Relaxed surfaces of Mo2S2Sb (P21/m)

Miller indices refer to the conventional cell with roughly a = 6.5 Å, b = 3.2 Å, c = 9.3 Å, beta = 105.4°. A slab's termination, or an adsorbate's site, needn't be the most stable one. Unless it was free, the lattice is the bulk crystal's, which may come from another functional.

A (10-1) slab (12 Mo, 12 S and 6 Sb atoms), relaxed in PBEsol:
30
Lattice="3.1576 0 0 0 9.8098 0 0 0 30.5961" pbc="T T F"
Sb 2.368 1.206 7.146
S 0.789 4.269 7.657
S 2.368 7.213 8.344
Mo 0.789 8.973 8.354
Mo 0.789 2.512 9.245
Mo 2.368 4.755 9.334
S 0.789 0.22 10.404
Mo 2.368 8.284 10.472
S 2.368 3.028 10.91
Sb 0.789 6.053 11.364
Sb 2.368 8.4 13.27
S 0.789 1.63 13.663
Mo 0.789 6.192 14.208
S 2.368 4.466 14.33
Mo 2.368 2.126 15.344
Mo 0.789 9.711 15.252
S 0.789 7.37 16.266
Mo 2.368 5.645 16.388
S 2.368 0.397 16.933
Sb 0.789 3.437 17.326
Sb 2.368 5.784 19.232
S 0.789 8.809 19.686
Mo 0.789 3.553 20.124
S 2.368 1.807 20.192
Mo 0.789 7.082 21.262
Mo 2.368 9.325 21.351
Mo 2.368 2.864 22.242
S 0.789 4.624 22.252
S 2.368 7.568 22.939
Sb 0.789 0.821 23.45

A (112) slab (20 Mo, 20 S and 10 Sb atoms), relaxed in PBEsol:
50
Lattice="7.2286 0 0 0.4302 11.2833 0 0 0 25.8838" pbc="T T F"
S 1.673 9.04 7.03
S 5.734 0.936 8.076
Sb 2.255 1.167 8.126
Sb 2.179 4.514 8.332
Mo 1.671 7.18 8.364
Mo 7.122 2.757 8.48
S 5.809 4.661 8.55
Mo 4.422 2.764 8.787
Mo 2.865 9.605 8.91
S 3.548 7.459 9.635
S 6.979 7.477 9.563
S 4.757 10.348 10.27
Mo 5.669 0.977 10.425
Mo 0.235 5.33 10.439
Sb 1.066 10.573 10.484
Mo 2.947 0.86 10.94
Sb 0.805 2.632 10.941
Mo 1.643 7.714 10.982
S 4.3 2.811 11.067
S 2.145 5.571 11.802
S 5.558 5.718 11.762
S 3.344 8.568 12.609
Mo 4.729 10.458 12.644
Mo 6.03 3.628 12.747
Sb 6.946 8.73 12.751
Sb 6.562 0.838 13.133
Mo 0.25 5.94 13.137
Mo 1.981 10.393 13.24
S 2.935 1 13.275
S 0.721 3.851 14.121
S 4.134 3.997 14.082
S 1.98 6.757 14.817
Mo 4.636 1.854 14.902
Sb 5.475 6.937 14.943
Mo 3.332 8.708 14.944
Mo 6.045 4.239 15.445
Sb 5.644 10.279 15.4
Mo 0.61 8.591 15.459
S 1.953 10.504 15.614
S 2.731 2.109 16.249
S 6.529 2.092 16.32
Mo 3.845 11.247 16.974
Mo 1.858 6.804 17.097
S 0.47 4.908 17.334
Mo 6.386 6.811 17.404
Mo 4.609 2.389 17.52
Sb 4.101 5.055 17.552
Sb 4.025 8.401 17.758
S 0.546 8.633 17.807
S 4.606 0.528 18.854

A (101) slab (12 Mo, 12 S and 6 Sb atoms), relaxed in PBEsol:
30
Lattice="3.1576 0 0 0 12.7891 0 0 0 26.7674" pbc="T T F"
Sb 0.789 6.992 7.259
S 0.789 3.074 7.525
S 0.789 11.816 7.775
Mo 2.368 4.771 7.926
Mo 0.789 9.488 8.299
Mo 2.368 11.304 9.432
Mo 0.789 3.671 9.845
S 2.368 8.95 9.863
S 2.368 5.401 10.133
Sb 2.368 1.292 10.268
Sb 0.789 11.495 11.847
S 0.789 7.4 12.229
S 0.789 3.725 12.389
Mo 2.368 9.145 12.359
Mo 0.789 1.391 12.721
Mo 2.368 3.231 14.047
S 2.368 0.897 14.378
Mo 0.789 8.266 14.408
S 2.368 10.011 14.539
Sb 2.368 5.916 14.92
Sb 0.789 3.33 16.499
S 0.789 12.011 16.634
Mo 2.368 0.952 16.923
S 0.789 8.461 16.904
Mo 0.789 6.107 17.335
Mo 2.368 7.923 18.469
Mo 0.789 12.641 18.841
S 2.368 5.595 18.993
S 2.368 1.548 19.242
Sb 2.368 10.419 19.508

A (11-1) slab (16 Mo, 16 S and 8 Sb atoms), relaxed in PBEsol:
40
Lattice="7.2286 0 0 3.5207 9.1563 0 0 0 25.2521" pbc="T T F"
S 2.957 1.778 6.877
Sb 6.497 1.323 7.05
S 6.143 4.772 7.854
Mo 4.375 3.285 8.081
Mo 4.232 0.435 8.355
S 2.652 4.838 8.385
Mo 1.58 0.775 8.559
Mo 4.6 5.943 9.099
Sb 10.169 8.23 9.196
S 6.243 8.025 9.363
Sb 5.223 2.064 10.224
S 1.54 2.385 10.151
Mo 3.212 4.194 10.597
Mo 2.879 0.592 10.989
S 5.187 5.334 11.228
S 8.592 5.499 11.216
Mo 7.404 0.978 11.459
Mo 3.322 6.617 11.923
Sb 8.689 8.659 12.296
S 5.045 8.425 12.365
S 7.415 2.853 12.887
Sb 3.771 2.619 12.956
Mo 1.91 4.661 13.329
Mo 1.535 1.143 13.793
S 3.868 5.779 14.036
S 7.274 5.943 14.024
Mo 6.061 1.529 14.264
Mo 9.248 7.084 14.655
Sb 3.717 0.057 15.028
S 3.692 8.893 15.101
S 6.218 3.252 15.889
Sb 2.292 3.048 16.056
Mo 7.86 5.335 16.153
Mo 7.359 1.346 16.693
Mo 4.708 1.686 16.897
S 2.58 6.44 16.867
Mo 8.085 7.993 17.171
S 6.317 6.506 17.398
Sb 2.443 0.798 18.202
S 5.982 0.343 18.375

A (013) slab (20 Mo, 20 S and 10 Sb atoms), relaxed in PBEsol:
50
Lattice="6.5024 0 0 -2.5885 13.0633 0 0 0 24.6816" pbc="T T F"
Sb -0.848 5.374 7.038
S 3.89 9.608 7.168
S 3.659 0.935 7.298
Mo 4.36 3.116 7.727
Mo 4.857 7.718 7.982
Sb -2.098 12.961 8.425
S 0.441 8.409 8.625
Mo -0.932 10.326 8.577
S 2.718 4.33 8.659
Mo 2.183 2.02 8.787
S 1.083 11.474 9.391
Mo 4.405 0.645 9.519
Sb -0.291 2.957 9.582
S 3.478 7.291 9.758
Mo 4.738 5.301 9.958
Mo -0.854 7.922 10.531
S 0.402 5.939 10.656
Sb 4.245 10.456 10.773
Mo -0.444 12.618 10.79
S 2.902 1.793 10.941
Sb 6.168 0.46 11.682
S 1.066 9.061 11.657
Mo 1.791 11.3 11.677
S 3.46 4.883 11.867
Mo 4.801 2.937 12.095
Mo -0.887 5.546 12.587
S 0.454 3.601 12.815
Sb 4.249 8.023 12.999
Mo -0.466 10.247 13.005
S 0.259 12.486 13.025
S 1.012 6.691 13.74
Mo 1.769 8.929 13.892
Sb 3.582 11.091 13.908
S 3.512 2.545 14.026
Mo 4.768 0.562 14.151
Mo 5.679 3.183 14.723
S 0.436 1.193 14.924
Sb 4.205 5.527 15.1
Mo -0.491 7.839 15.163
S 0.242 10.073 15.29
Mo 1.731 6.463 15.894
S 1.196 4.154 16.023
S 3.473 0.075 16.056
Mo 2.257 11.221 16.105
Sb 3.423 8.586 16.257
Mo 5.56 0.766 16.7
Mo -0.446 5.368 16.954
S 0.254 7.549 17.383
S 3.937 11.94 17.514
Sb 4.762 3.11 17.643

A (001) slab (8 Mo, 8 S and 4 Sb atoms), relaxed in PBEsol with the first 8 atoms held:
20
Lattice="3.1576 0 0 0 6.5024 0 0 0 30.8284" pbc="T T F"
Mo 2.368 4.36 12.641
Mo 0.789 2.143 13.01
Sb 0.789 6.117 14.285
S 2.368 2.944 14.543
Mo 2.368 4.807 16.285
S 2.368 0.451 17.238
S 0.789 3.463 17.407
Mo 0.789 5.609 18.36
Mo 2.368 0.965 7.37
S 2.368 3.072 8.26
S 0.789 6.06 8.296
Mo 0.789 1.706 9.362
S 0.789 3.551 11.108
Sb 2.368 0.385 11.369
S 0.789 1.056 19.974
Sb 2.368 4.247 20.342
Mo 2.368 1.751 21.55
Mo 0.789 6.069 21.814
Sb 0.789 3.52 23.173
S 2.368 0.241 23.415

A (211) slab (20 Mo, 20 S and 10 Sb atoms), relaxed in PBEsol:
50
Lattice="9.0644 0 0 0.3431 9.8726 0 0 0 26.0139" pbc="T T F"
S 2.319 6.346 7.275
Sb 3.704 9.737 7.921
S 7.094 2.942 8.681
Mo 5.459 1.248 8.918
Mo 1.621 4.876 8.871
S 6.87 9.069 8.945
Mo 8.06 0.917 9.292
Sb 1.564 2.162 9.316
Mo 3.049 7.218 9.272
S 8.619 5.741 9.355
Sb 1.139 8.817 9.971
S 3.106 5.241 10.565
Mo 8.385 3.835 10.735
Mo 3.184 0.23 10.771
S 4.63 8.034 10.939
S 4.797 1.949 10.98
Mo 6.248 9.704 11.127
Mo 1.007 6.066 11.211
S 6.358 4.785 11.39
Sb 8.33 1.293 11.9
Sb 8.008 7.738 12.094
S 0.866 4.117 12.506
Mo 6.184 2.928 12.845
S 2.614 0.947 12.933
Mo 1.301 9.163 12.885
S 2.394 7.059 13.081
Mo 4.049 8.715 13.129
Mo 7.888 5.078 13.168
S 4.141 3.889 13.508
Sb 6.064 0.267 13.92
Sb 5.742 6.713 14.114
S 7.714 3.22 14.624
Mo 4 1.94 14.803
Mo 8.167 8.174 14.887
S 0.21 6.056 15.033
S 0.721 9.845 15.075
Mo 1.824 7.776 15.243
Mo 5.687 4.17 15.279
S 1.901 2.764 15.448
Sb 4.212 9.061 16.043
Mo 1.959 0.787 16.742
S 5.453 2.264 16.659
Sb 3.444 5.843 16.698
Mo 6.012 7.088 16.722
Mo 3.386 3.13 17.142
Mo 8.613 6.758 17.096
S 7.545 8.81 17.068
S 6.978 5.064 17.332
Sb 1.647 8.142 18.093
S 2.688 1.66 18.739

A (20-3) slab (20 Mo, 20 S and 10 Sb atoms), relaxed in PBEsol with the first 20 atoms held:
50
Lattice="3.1576 0 0 0 23.0003 0 0 0 28.774" pbc="T T F"
Mo 2.368 6.903 12.147
Mo 0.789 11.125 12.104
S 2.368 15.771 12.398
Sb 2.368 19.851 12.376
Sb 0.789 4.522 12.498
S 0.789 8.601 12.476
Mo 0.789 17.469 12.726
Mo 2.368 13.248 12.77
S 0.789 22.682 13.562
S 2.368 11.165 13.855
Mo 0.789 20.599 14.647
Mo 2.368 16.377 14.69
S 2.368 2.245 14.941
Sb 2.368 6.325 14.919
Sb 0.789 13.996 15.041
S 0.789 18.076 15.019
Mo 0.789 3.944 15.269
Mo 2.368 22.722 15.313
S 0.789 9.156 16.105
S 2.368 20.639 16.398
Sb 2.368 1.098 7.19
S 2.368 20.227 7.294
Mo 0.789 21.863 7.883
S 0.789 3.814 8.458
Mo 0.789 1.724 9.574
Sb 2.368 10.443 9.699
Mo 2.368 20.561 9.673
S 2.368 6.432 9.815
Sb 0.789 18.167 9.933
Mo 2.368 3.858 10.204
Mo 0.789 8.127 10.25
S 0.789 22.229 10.174
S 0.789 13.216 11.019
S 2.368 1.795 11.31
Mo 2.368 2.754 17.168
Mo 0.789 7.068 17.182
S 2.368 11.674 17.307
Sb 2.368 15.732 17.47
S 0.789 4.457 17.591
Sb 0.789 0.431 17.71
Mo 0.789 13.352 17.751
Mo 2.368 9.202 17.853
S 2.368 7.091 18.927
S 0.789 18.486 18.931
Mo 2.368 12.045 19.577
Mo 0.789 16.252 19.81
S 0.789 13.707 20.102
Sb 0.789 9.794 20.249
Mo 2.368 18.239 20.596
S 2.368 16.164 21.568

A (10-2) slab (12 Mo, 12 S and 6 Sb atoms), relaxed in PBEsol with the first 12 atoms held:
30
Lattice="3.1576 0 0 0 13.7628 0 0 0 27.9108" pbc="T T F"
S 0.789 12.067 11.54
S 0.789 7.271 12.121
Mo 0.789 9.82 12.222
Mo 2.368 11.783 13.268
S 2.368 0.569 13.369
S 2.368 9.536 13.95
Mo 0.789 2.178 14.006
Sb 2.368 4.583 14.101
Sb 0.789 12.099 15.638
Mo 2.368 0.741 15.734
S 0.789 7.146 15.79
S 0.789 2.35 16.371
S 0.789 3.497 7.256
Mo 0.789 1.297 7.898
Mo 2.368 3.138 8.981
S 2.368 5.692 9.098
S 2.368 0.796 9.504
Sb 2.368 9.633 9.733
Mo 0.789 7.264 9.849
Sb 0.789 3.287 11.379
Mo 2.368 5.672 11.471
Mo 0.789 4.913 16.496
S 2.368 9.423 17.399
Mo 2.368 6.881 17.507
S 2.368 4.62 18.215
Mo 0.789 10.964 18.194
Sb 2.368 13.362 18.366
Mo 2.368 9.356 19.716
Sb 0.789 7.031 19.974
S 0.789 10.853 20.598

A (10-3) slab (16 Mo, 16 S and 8 Sb atoms), relaxed in PBEsol with the first 20 atoms held:
40
Lattice="3.1576 0 0 0 19.1613 0 0 0 29.3454" pbc="T T F"
Sb 2.368 2.282 11.947
Sb 0.789 15.012 12.06
Mo 2.368 9.488 12.732
Mo 2.368 17.336 12.687
S 2.368 7.146 12.898
S 2.368 11.951 13.395
S 0.789 18.763 13.665
S 0.789 4.407 14.162
Mo 0.789 2.065 14.328
Mo 0.789 13.379 14.373
Sb 2.368 15.702 15
Sb 0.789 9.271 15.113
Mo 2.368 11.594 15.74
Mo 2.368 3.747 15.784
S 2.368 1.404 15.95
S 2.368 6.21 16.448
S 0.789 13.022 16.717
S 0.789 17.827 17.215
Mo 0.789 7.637 17.425
Mo 0.789 15.485 17.381
S 2.368 4.609 7.401
Mo 0.789 5.878 8.59
Sb 2.368 8.203 8.855
Sb 0.789 1.675 9.041
Mo 2.368 3.975 9.72
S 2.368 17.752 10.316
S 0.789 5.301 10.836
S 0.789 10.162 11.119
Mo 0.789 7.801 11.293
Mo 0.789 19.134 11.36
Sb 2.368 9.941 18.056
Sb 0.789 3.385 18.255
Mo 2.368 5.723 18.663
Mo 2.368 17.121 18.74
S 2.368 14.844 19.014
S 0.789 7.094 19.734
Mo 0.789 9.547 20.426
S 0.789 11.951 20.459
Mo 2.368 11.091 21.906
S 2.368 8.803 22.022

A (102) slab (16 Mo, 16 S and 8 Sb atoms), relaxed in PBEsol with the first 15 atoms held:
40
Lattice="3.1576 0 0 0 18.0019 0 0 0 28.3858" pbc="T T F"
Mo 2.368 3.869 12.268
Sb 2.368 6.696 12.426
Mo 2.368 14.804 12.399
S 0.789 13.079 12.699
S 2.368 1.692 13.208
S 0.789 9.573 13.788
S 2.368 16.188 14.297
Sb 0.789 4.569 14.57
Mo 0.789 14.462 14.597
Mo 0.789 7.396 14.729
Mo 2.368 9.501 15.517
Mo 2.368 2.435 15.648
Sb 2.368 12.328 15.676
S 0.789 0.71 15.948
S 2.368 7.324 16.457
S 0.789 16.155 7.465
Sb 0.789 11.316 7.966
Mo 0.789 13.976 8.448
Sb 2.368 0.911 9.239
Mo 2.368 9.363 9.213
Mo 2.368 15.991 9.193
S 0.789 7.62 9.296
S 2.368 13.788 10.09
S 0.789 3.967 10.533
S 2.368 10.585 11.157
Mo 0.789 8.841 11.354
Sb 0.789 16.981 11.353
Mo 0.789 1.782 11.487
S 0.789 15.374 16.939
S 2.368 3.685 17.689
Mo 0.789 1.948 17.844
Sb 0.789 10.312 17.798
Mo 0.789 13.2 17.932
Mo 2.368 15.26 18.588
Mo 2.368 8.16 18.872
Sb 2.368 17.941 19.033
S 0.789 6.432 19.197
S 2.368 13.133 19.668
S 2.368 9.545 20.838
Mo 0.789 7.866 20.98

A (203) slab (24 Mo, 24 S and 12 Sb atoms), relaxed in PBEsol with the first 24 atoms held:
60
Lattice="3.1576 0 0 0 30.5446 0 0 0 27.3942" pbc="T T F"
Sb 2.368 19.071 11.374
S 2.368 14.012 11.62
Mo 0.789 1.623 11.824
Mo 2.368 27.137 12.21
S 2.368 10.41 12.33
S 0.789 25.389 12.325
Mo 0.789 8.663 12.444
Mo 2.368 3.632 12.831
S 0.789 21.787 13.035
Sb 2.368 6.426 13.289
Sb 0.789 16.729 13.28
S 2.368 1.367 13.534
Mo 0.789 19.523 13.738
Mo 2.368 14.492 14.125
S 0.789 12.744 14.24
S 2.368 28.31 14.244
Mo 0.789 26.563 14.359
Mo 2.368 21.532 14.746
S 0.789 9.143 14.95
Sb 0.789 4.084 15.195
Sb 2.368 24.326 15.204
S 2.368 19.267 15.449
Mo 0.789 6.878 15.653
Mo 2.368 1.847 16.04
Sb 0.789 24.131 7.428
S 0.789 28.992 7.439
Mo 0.789 26.723 8.192
S 0.789 20.318 8.366
Mo 2.368 22.059 8.465
S 0.789 16.485 9.134
Mo 2.368 28.65 9.141
Sb 0.789 11.585 9.379
Sb 2.368 1.003 9.499
S 2.368 26.366 9.806
Mo 0.789 14.252 9.996
S 0.789 7.676 10.259
Mo 2.368 9.424 10.301
Mo 0.789 21.319 10.542
S 2.368 23.073 10.524
Mo 2.368 16.239 10.846
S 0.789 3.903 11.115
Sb 0.789 29.404 11.394
S 0.789 0.094 16.023
Mo 0.789 13.689 16.281
S 2.368 15.441 16.321
Mo 2.368 8.857 16.564
S 0.789 27.179 16.79
Sb 0.789 22.071 17.103
Sb 2.368 11.532 17.202
S 2.368 6.607 17.368
Mo 0.789 24.914 17.552
Mo 2.368 19.817 17.943
Mo 0.789 1.064 18.102
S 0.789 18.063 18.066
S 2.368 2.805 18.234
Mo 2.368 26.883 18.416
Sb 2.368 29.504 19.086
S 2.368 24.655 19.269
Mo 0.789 19.288 20
S 2.368 20.973 20.051
